Relaxed structures: amorphous Hf73Si27 oxynitride with 48% N

A learned potential made each cell by melting and quenching, and DFT then relaxed it at 0 K.

A cell of the glass, with its volume free (Hf28N30O33Si11), relaxed in r2SCAN+rVV10:
102
Lattice="10.8589 0 0 0 10.8589 0 0 0 10.8589" pbc="T T T"
Hf 4.973 0.564 0.068
Hf 1.688 0.861 0.396
N 7.148 7.234 0.544
N 9.957 7.407 0.471
O 0.455 10.253 0.462
O 3.655 2.124 0.64
O 8.129 4.056 0.77
Si 8.488 0.457 0.916
N 6.78 0.984 1.096
Hf 4.04 8.118 1.072
Hf 0.836 8.419 1.086
Si 8.489 8.044 1.244
N 10.62 3.795 1.289
N 8.718 9.726 1.398
O 3.127 10.474 1.36
Hf 6.54 5.454 1.516
O 9.289 1.373 1.992
N 2.321 4.342 2.078
O 2.408 7.313 2.073
N 5.058 6.727 2.301
O 1.502 1.891 2.393
Si 0.883 3.488 2.44
Hf 3.676 2.756 2.621
Hf 8.955 3.368 2.597
Si 6.51 1.102 2.814
O 8.623 7.713 2.832
N 4.692 9.15 2.792
Si 3.753 10.505 2.906
O 0.521 8.998 3.008
N 4.795 1.014 3.115
N 4.91 4.275 3.066
Hf 3.29 5.831 3.197
N 7.766 5.103 3.259
O 7.112 10.52 3.417
N 7.301 2.418 3.484
Si 5.219 7.803 3.648
Hf 9.287 9.71 3.563
N 0.033 3.441 3.959
N 2.587 10.655 4.118
Hf 6.331 3.939 4.428
Si 1.14 9.725 4.376
N 10.727 0.038 4.524
O 2.921 2.567 4.536
Hf 8.266 6.648 4.617
Hf 1.024 1.664 4.709
O 1.91 5.767 4.71
N 6.582 8.117 4.659
N 4.231 7.124 4.844
O 9.735 8.086 4.816
Si 6.665 9.818 4.845
Hf 3.947 1.064 5.457
O 8.13 10.095 5.491
O 5.543 2.495 5.623
O 5.46 10.586 5.568
Hf 0.521 4.653 5.692
N 1.268 8.743 5.764
O 6.791 5.518 5.863
N 9.557 5.488 6.023
Hf 2.686 7.244 6.13
O 1.995 0.697 6.458
O 1.075 3.009 6.633
Hf 10.389 7.54 6.62
Hf 5.746 7.25 6.687
O 8.294 7.514 6.853
O 1.135 6.215 7.1
O 10.115 9.514 7.252
O 4.072 1.594 7.403
Hf 6.14 1.819 7.496
Hf 8.141 9.675 7.463
Hf 1.156 10.06 7.532
Hf 8.024 5.219 7.637
N 3.927 6.33 7.587
O 8.192 0.963 7.748
N 6.232 9.007 7.696
N 2.744 8.72 7.933
Hf 2.187 2.058 8.214
N 6.574 3.677 8.164
O 0.019 1.025 8.345
N 6.459 6.377 8.522
Si 9.41 1.605 8.761
O 0.165 7.867 8.796
O 3.307 3.636 8.906
Hf 4.913 5.003 8.876
N 9.129 3.291 9.01
Hf 2.17 6.788 9.045
O 9.151 6.089 9.153
N 2.578 0.181 9.408
O 8.509 8.701 9.353
Si 3.209 9.418 9.433
N 5.877 1.408 9.45
Hf 6.496 8.13 9.568
Si 9.692 7.566 9.673
N 1.001 5.337 9.939
O 1.329 2.507 10.117
O 8.814 1.018 10.236
Hf 7.128 2.915 10.155
O 3.651 5.874 10.346
N 4.806 9.318 10.258
Hf 10.029 4.575 10.41
N 2.375 8.324 10.52
Hf 2.409 4.188 10.733
O 5.77 4.329 10.778

A cell of the glass, with its volume free (Hf29N30O33Si10), relaxed in r2SCAN+rVV10:
102
Lattice="10.8798 0 0 0 10.8798 0 0 0 10.8798" pbc="T T T"
O 0.508 10.478 0.013
Si 3.292 8.739 0.138
O 3.803 10.265 0.106
O 1.331 4.11 0.285
O 8.441 5.57 0.262
N 8.332 2.854 0.378
O 10.861 6.304 0.536
O 6.479 0.505 0.616
Hf 10.034 4.266 0.552
Hf 9.136 7.34 0.921
O 7.352 8.539 0.936
N 9.052 0.334 0.993
N 4.262 2.69 1.092
Hf 4.785 6.47 1.346
N 3.059 5.529 1.441
Si 10.494 10.443 1.413
Hf 4.692 0.567 1.548
O 3.382 8.26 1.702
O 10.446 8.858 1.851
Hf 7.676 1.664 2.103
Hf 1.967 3.943 2.207
Si 5.063 3.366 2.459
N 10.75 4.046 2.45
O 5.689 4.903 2.534
O 0.227 0.263 2.741
N 8.643 6.984 2.884
Hf 7.143 8.59 2.944
O 1.663 2.158 3.029
O 6.204 10.408 3.023
O 8.304 3.59 3.083
N 5.915 2.1 3.171
N 5.418 7.473 3.161
N 3.649 10.797 3.185
O 3.862 3.789 3.537
Hf 10.436 2.322 3.583
N 0.402 6.443 3.665
Hf 9.45 5.306 3.755
Hf 3.673 8.775 3.81
N 8.662 1.227 3.887
Hf 10.587 8.346 3.898
O 8.721 9.402 3.909
Hf 1.866 0.396 4.056
Hf 5.256 5.901 4.449
N 1.672 9.154 4.446
O 1.794 4.315 4.496
O 3.192 6.599 4.55
Si 1.62 6.001 4.689
Hf 5.311 0.475 4.79
Si 3.135 3.425 4.943
Hf 7.642 2.841 4.986
N 9.827 3.612 5.265
N 0.255 1.1 5.44
N 3.14 1.81 5.371
Hf 8.947 10.68 5.431
N 6.689 4.779 5.477
N 4.456 9.614 5.562
O 9.201 6.045 5.679
O 6.105 7.332 5.765
N 10.329 8.896 5.921
O 3.857 4.433 6.037
N 6.936 10.551 6.026
N 5.942 2.128 6.165
Si 10.23 2.294 6.311
N 1.131 6.169 6.288
N 8.678 1.702 6.647
Hf 1.588 8.921 6.64
Hf 7.601 6.431 6.838
Hf 5.883 9.043 6.959
Hf 2.098 1.58 7.087
Hf 5.667 3.898 7.119
Hf 10.483 5.138 7.141
O 8.096 8.523 7.285
N 0.502 2.964 7.353
Si 9.742 8.33 7.427
O 2.232 10.606 7.384
Hf 2.82 5.946 7.468
O 3.098 7.852 7.494
Hf 7.038 1.073 7.774
O 7.464 4.772 7.964
O 9.565 6.746 7.972
N 0.187 8.978 8.301
O 6.152 7.236 8.427
N 4.425 5.092 8.472
O 6.281 10.194 8.723
O 2.84 2.561 8.812
N 1.497 5.39 8.885
N 6.031 2.755 9.015
O 9.902 4.289 9.235
N 8.497 0.742 9.286
Hf 0.948 3.395 9.289
Si 5.158 6.362 9.385
Hf 7.475 4.237 9.913
Si 0.238 9.165 9.942
Hf 4.435 3.469 9.968
N 4.065 7.355 10.315
O 9.513 8.782 10.316
Hf 7.571 10.125 10.351
O 1.68 8.353 10.49
Si 9.219 1.517 10.58
O 10.716 2.205 10.577
N 5.76 5.267 10.618
Hf 1.855 6.201 10.756

A cell of the glass, with its volume free (Hf28N30O31Si10), relaxed in r2SCAN+rVV10:
99
Lattice="10.66 0 0 0 10.66 0 0 0 10.66" pbc="T T T"
Si 2.474 1.008 0.04
O 9.05 6.624 0.212
Si 5.765 5.037 0.329
O 10.368 9.138 0.448
N 7.408 9.182 0.417
N 1.424 5.17 0.486
Hf 7.899 3.002 0.56
Si 3.241 9.065 0.59
N 1.732 2.302 0.848
N 4.861 9.161 1.002
N 2.261 7.765 1.055
N 2.289 10.401 1.169
O 9.69 3.645 1.32
O 7.117 4.773 1.359
N 4.437 4.973 1.408
Hf 8.85 10.407 1.441
N 5.583 2.069 1.688
Si 6.331 8.975 1.716
Hf 2.669 5.911 1.817
N 8.161 1.71 2.228
O 0.161 6.881 2.203
Hf 8.646 6.862 2.202
Hf 0.812 8.937 2.236
O 6.654 7.611 2.639
Hf 1.725 1.414 2.714
O 0 0.225 2.75
Si 6.594 1.198 2.805
Hf 4.916 3.674 2.925
N 9.267 8.78 2.885
N 6.675 10.17 2.868
Hf 9.374 3.307 3.39
N 9.004 5.516 3.639
O 2.812 0.081 3.788
N 3.338 2.677 3.766
N 0.688 2.957 3.937
N 2.651 5.295 3.875
O 4.188 7.526 4.085
O 1.222 8.36 4.143
O 5.397 5.109 4.336
N 6.13 1.786 4.366
Si 2.147 3.74 4.442
Hf 5.831 8.729 4.479
Hf 10.613 6.733 4.616
Hf 9.354 10.023 4.566
Si 4.007 6.042 4.698
O 7.786 3.602 4.788
N 9.096 1.463 4.879
Hf 4.158 1.232 5.169
Si 7.569 2.058 5.336
Hf 7.387 5.547 5.278
Hf 2.253 9.659 5.416
O 7.468 9.836 5.435
O 4.555 9.939 5.362
O 0.364 10.412 5.575
O 9.589 8.232 5.76
N 6.42 7.313 5.895
Hf 0.28 1.83 6.098
O 2.096 3.654 6.082
O 9.214 5.837 6.139
N 1.113 6.38 6.234
N 2.366 1.022 6.348
O 3.904 5.922 6.309
O 9.965 3.444 6.748
O 4.784 1.825 7.018
O 7.382 2.013 6.989
Hf 7.707 8.636 7.008
O 2.861 8.683 6.992
N 6.8 4.88 7.253
Hf 10.489 7.276 7.499
Hf 2.152 5.12 7.571
Hf 5.327 6.526 7.77
O 10.313 1.098 7.874
Hf 9.039 4.685 7.86
Hf 2.964 2.006 8.033
Hf 5.854 3.26 8.023
O 4.013 4.018 8.092
O 8.503 6.988 8.139
N 6.137 8.495 8.384
N 8.848 9.704 8.403
Si 2.675 8.243 8.522
Hf 8.41 1.101 8.604
O 3.234 6.671 8.595
O 1.581 3.359 8.663
N 0.095 5.613 8.77
N 0.985 8.279 8.916
O 1.7 0.718 9.265
Hf 0.042 10.155 9.311
O 8.865 3.222 9.381
N 3.507 9.226 9.566
Hf 5.464 9.898 9.748
N 6.668 1.148 9.802
Hf 7.546 7.554 9.81
N 6.004 6.262 9.864
N 4.01 1.321 9.962
N 5.943 3.552 10.119
Hf 0.527 3.57 10.441
O 9.488 0.855 10.459
Si 5.394 2.007 10.643
Hf 0.435 6.871 10.57

A cell of the glass, with its volume free (Hf28N30O33Si11), relaxed in r2SCAN+rVV10:
102
Lattice="10.76 0 0 0 10.76 0 0 0 10.76" pbc="T T T"
O 7.719 4.558 0.133
N 6.252 1.199 0.183
Hf 4.523 0.022 0.266
N 9.018 2.089 0.527
Hf 1.581 4.547 0.642
O 10.221 4.607 0.821
Hf 5.176 3.085 1.032
Si 4.244 6.025 0.986
N 0.212 0.076 1.069
N 5.917 6.375 1.152
Si 9.653 9.757 1.248
Hf 1.282 7.856 1.39
N 9.953 8.099 1.406
Si 7.151 5.258 1.491
N 3.61 4.525 1.567
N 3.418 7.299 1.722
O 7.002 8.522 1.926
O 4.211 1.644 2.049
O 1.035 3.186 2.122
Hf 10.457 1.755 2.201
O 8.376 5.956 2.32
O 4.693 10.016 2.303
N 6.523 3.897 2.353
O 1.207 5.84 2.439
Hf 5.11 7.978 2.795
O 9.001 10.166 2.761
O 9.077 3.227 2.88
Hf 10.176 4.955 3.012
Hf 8.68 7.948 3.135
O 1.136 8.758 3.135
Si 4.134 0.515 3.229
Si 7.587 3.372 3.556
Hf 2.892 5.323 3.562
O 2.583 0.161 3.655
O 4.647 6.197 3.914
N 10.668 1.251 4.148
Si 2.187 9.39 4.138
O 9.971 6.558 4.207
O 6.805 7.484 4.222
O 3.574 8.525 4.193
O 7.414 1.943 4.273
O 7.963 4.624 4.575
N 4.863 0.939 4.677
N 2.599 3.7 4.827
O 10.728 4.15 4.884
Hf 9.258 10.732 4.891
O 5.599 3.83 4.975
N 9.193 8.725 5.13
Hf 6.212 5.7 5.198
O 2.027 6.361 5.245
Si 6.429 1.164 5.344
Hf 1.149 2.258 5.331
N 7.371 10.604 5.631
N 1.536 9.086 5.67
Hf 4.198 2.781 5.758
Hf 0.037 7.626 5.786
Hf 7.087 8.667 5.997
Hf 9.237 4.716 6.228
N 5.104 8.93 6.18
Hf 3.484 7.742 6.291
N 2.628 1.071 6.627
O 4.813 6.021 6.603
Hf 1.765 4.912 6.743
N 7.687 6.213 6.716
N 5.768 1.71 6.849
O 8.716 2.938 6.756
O 10.023 0.27 6.886
Hf 4.386 10.676 6.97
N 0.835 3.03 7.248
N 10.715 5.936 7.17
O 3.498 3.722 7.487
Hf 1.266 10.089 7.47
O 2.758 6.389 7.928
N 3.092 9.15 7.896
N 10.657 8.589 8.024
N 7.392 8.701 8.047
Hf 9.893 2.111 8.127
Si 7.511 6.955 8.245
Hf 4.588 5.217 8.554
Hf 8.952 9.819 8.552
Hf 2.43 2.105 8.653
O 4.415 0.768 8.91
N 8.087 1.075 8.877
Hf 6.109 1.95 8.851
O 6.096 6.539 8.989
Hf 10.509 6.808 9.05
N 0.792 0.73 9.073
O 9.585 3.809 9.206
N 8.596 7.022 9.579
Hf 3.321 8.097 9.625
N 5.219 3.585 9.712
O 1.941 3.703 9.722
O 3.799 6.094 10.166
N 5.085 8.951 10.343
O 1.176 6.47 10.512
Si 1.365 0.076 10.596
Si 7.972 0.921 10.615
O 2.693 1.087 10.715
Hf 6.934 8.119 10.705
N 2.065 9.259 10.686
N 8.466 9.986 10.725
Si 9.11 3.713 10.75

A cell of the glass, with its volume free (Hf29N30O33Si10), relaxed in r2SCAN+rVV10:
102
Lattice="10.76 0 0 0 10.76 0 0 0 10.76" pbc="T T T"
O 6.107 5.52 0.034
Hf 8.05 6.034 0.123
O 5.199 7.966 0.133
Hf 1.044 6.371 0.204
N 2.151 8.316 0.315
Si 1.571 1.565 0.351
N 0.638 0.106 0.5
O 4.187 3.983 0.477
N 0.201 2.737 0.733
Hf 6.71 9.234 0.901
Si 1.208 9.458 1.189
Hf 9.621 1.056 1.285
O 7.898 4.26 1.302
N 2.88 1.847 1.487
O 3.373 6.366 1.525
N 6.233 2.3 1.64
Si 3.162 3.498 1.697
N 8.2 7.491 1.806
Hf 3.829 8.42 1.76
O 1.854 4.526 1.895
O 0 8.526 1.894
N 5.117 10.055 1.876
O 10.46 5.925 1.99
O 8.105 10.348 2.17
Hf 4.717 1.15 2.365
Si 7.46 3.132 2.441
O 2.345 9.849 2.357
Si 9.806 7.366 2.505
Hf 10.729 3.851 2.635
O 5.532 7.429 2.683
N 8.936 2.399 2.841
O 0.164 0.728 3.117
Si 7.085 7.419 3.107
O 3.845 3.722 3.206
Hf 3.037 5.784 3.541
Si 7.67 10.256 3.772
O 6.85 3.575 3.939
O 7.212 6.053 3.908
N 3.226 7.873 3.883
O 6.56 0.736 4.124
O 9.782 7.273 4.135
O 3.921 0.974 4.241
N 1.245 3.098 4.156
N 7.074 8.712 4.274
Hf 2.715 9.936 4.349
Si 0.587 1.563 4.376
O 9.634 4.231 4.599
O 1.394 5.726 4.671
Hf 8.326 1.943 5.022
Si 5.789 4.353 5.048
N 4.546 5.613 4.994
Hf 5.106 7.823 4.978
O 0.96 9.346 5.037
N 8.804 10.646 4.964
Hf 3.116 2.638 5.32
Hf 8.533 5.782 5.34
O 1.71 0.863 5.375
O 4.357 9.628 5.509
Hf 0.689 7.467 5.584
O 10.287 1.896 5.69
N 5.061 2.989 5.795
Hf 5.427 0.64 6.003
Hf 0.385 4.029 6.066
N 6.979 4.767 6.272
Hf 8.142 9.227 6.427
O 10.354 5.85 6.628
N 8.089 7.166 6.734
Hf 0.075 10.516 6.659
N 7.263 1.748 6.769
N 2.406 4.04 6.765
N 5.287 7.3 6.971
O 2.132 7.357 7.028
N 10.245 8.542 6.953
O 3.686 1.261 7.111
Hf 3.651 5.977 7.171
N 6.407 10.022 7.234
Hf 6.243 3.271 7.592
O 9.1 10.644 7.742
Hf 6.75 6.173 7.924
N 1.499 10.404 7.992
N 0.001 3.433 8.086
Hf 9.66 7.049 8.251
Si 2.876 0.561 8.441
O 4.886 4.898 8.432
Hf 1.917 3.61 8.724
Hf 7.56 0.687 8.776
Hf 2.139 8.603 8.836
Hf 5.391 8.929 8.767
O 3.818 7.314 8.915
N 3.782 10.015 9.018
N 7.65 4.29 9.084
O 5.889 2.091 9.217
N 7.846 7.308 9.346
N 2.331 1.778 9.546
O 0.379 7.654 9.48
Hf 9.525 3.424 9.7
N 2.223 5.36 9.74
N 6.769 10.022 9.935
O 9.938 5.516 10.18
N 8.606 1.676 10.309
Hf 4.202 6.019 10.461
Hf 6.221 3.413 10.69

A cell of the glass, with its volume free (Hf28N30O33Si11), relaxed in r2SCAN+rVV10:
102
Lattice="10.8527 0 0 0 10.8527 0 0 0 10.8527" pbc="T T T"
Si 5.591 1.669 0.017
N 1.5 0.547 0.124
Hf 10.13 6.635 0.053
N 5.07 3.234 0.161
Hf 8.465 10.087 0.311
Hf 5.939 7.287 0.359
Hf 1.214 3.971 0.544
Si 10.741 0.755 0.59
N 6.7 0.478 0.82
O 4.203 0.645 0.828
O 4.068 6.502 0.772
O 10.762 2.39 1.008
N 6.422 5.425 0.974
Si 5.386 10.316 1.037
O 7.948 3.025 1.067
O 7.515 8.386 1.297
O 2.184 8.891 1.256
Hf 4.638 4.624 1.785
N 9.868 10.741 1.799
N 2.758 3.409 1.914
O 9.173 5.829 1.867
Hf 2.403 6.929 1.924
N 10.508 7.803 1.924
Hf 2.717 1.406 2.024
Hf 7.675 4.455 2.334
N 0.961 5.346 2.369
O 5.182 9.481 2.388
Si 10.54 6.296 2.825
O 1.336 0.401 2.975
Hf 8.532 7.886 3.028
Hf 0.755 9.313 2.958
N 3.576 5.68 3.245
O 5.895 3.919 3.295
O 3.977 1.305 3.577
O 7.343 6.388 3.625
O 8.844 3.171 3.697
N 2.102 7.99 3.705
Hf 10.385 1.182 3.767
Hf 2.075 4.185 3.834
Si 5.776 9.255 3.863
O 0.859 2.648 3.951
O 7.415 9.216 4.125
N 9.923 6.741 4.314
O 5.142 7.94 4.402
N 10.456 10.059 4.578
Hf 3.417 6.994 4.834
O 5.55 10.523 4.868
Si 4.324 0.809 5.067
Si 8.955 3.329 5.319
O 3.427 3.672 5.315
Hf 5.377 3.922 5.261
O 1.91 5.599 5.549
Hf 7.296 6.306 5.657
O 3.135 0.023 5.775
N 9.782 1.827 5.809
O 5.212 1.909 5.899
N 7.508 4.003 6.069
N 10.218 4.306 6.087
N 5.231 5.804 6.097
Hf 10.851 6.413 6.119
Si 10.529 9.681 6.249
Hf 7.095 9.865 6.349
O 0.668 8.369 6.492
O 3.374 7.995 6.662
Si 0.024 2.87 6.777
N 6.841 7.884 6.807
N 8.963 6.459 6.976
N 9.029 9.476 7.035
N 7.471 0.806 7.17
N 1.644 2.801 7.168
Hf 2.826 4.435 7.227
Hf 2.352 9.716 7.193
N 0.492 10.829 7.379
Hf 5.014 7.29 7.626
O 5.309 9.597 7.74
Hf 6.251 2.229 7.794
O 4.749 3.675 7.836
Hf 9.357 0.672 7.874
Hf 8.831 4.588 7.892
O 1.17 5.903 8.013
N 10.011 2.773 8.333
Hf 8.245 7.786 8.467
N 2.942 0.067 8.7
Hf 1.549 1.481 8.833
N 3.673 5.854 8.764
N 7.341 3.613 9.041
Si 2.182 6.583 9.13
O 2.208 8.258 9.133
Si 5.761 10.175 9.19
N 5.599 1.023 9.302
N 6.295 6.804 9.3
O 8.911 6.077 9.417
O 7.335 9.651 9.362
Hf 5.573 4.675 9.581
O 2.05 3.225 9.823
N 9.551 0.747 10.101
O 9.477 8.441 10.144
Hf 9.1 2.869 10.373
Hf 2.763 9.792 10.402
N 4.952 9.332 10.542
O 1.415 6.253 10.638
O 10.236 4.531 10.699
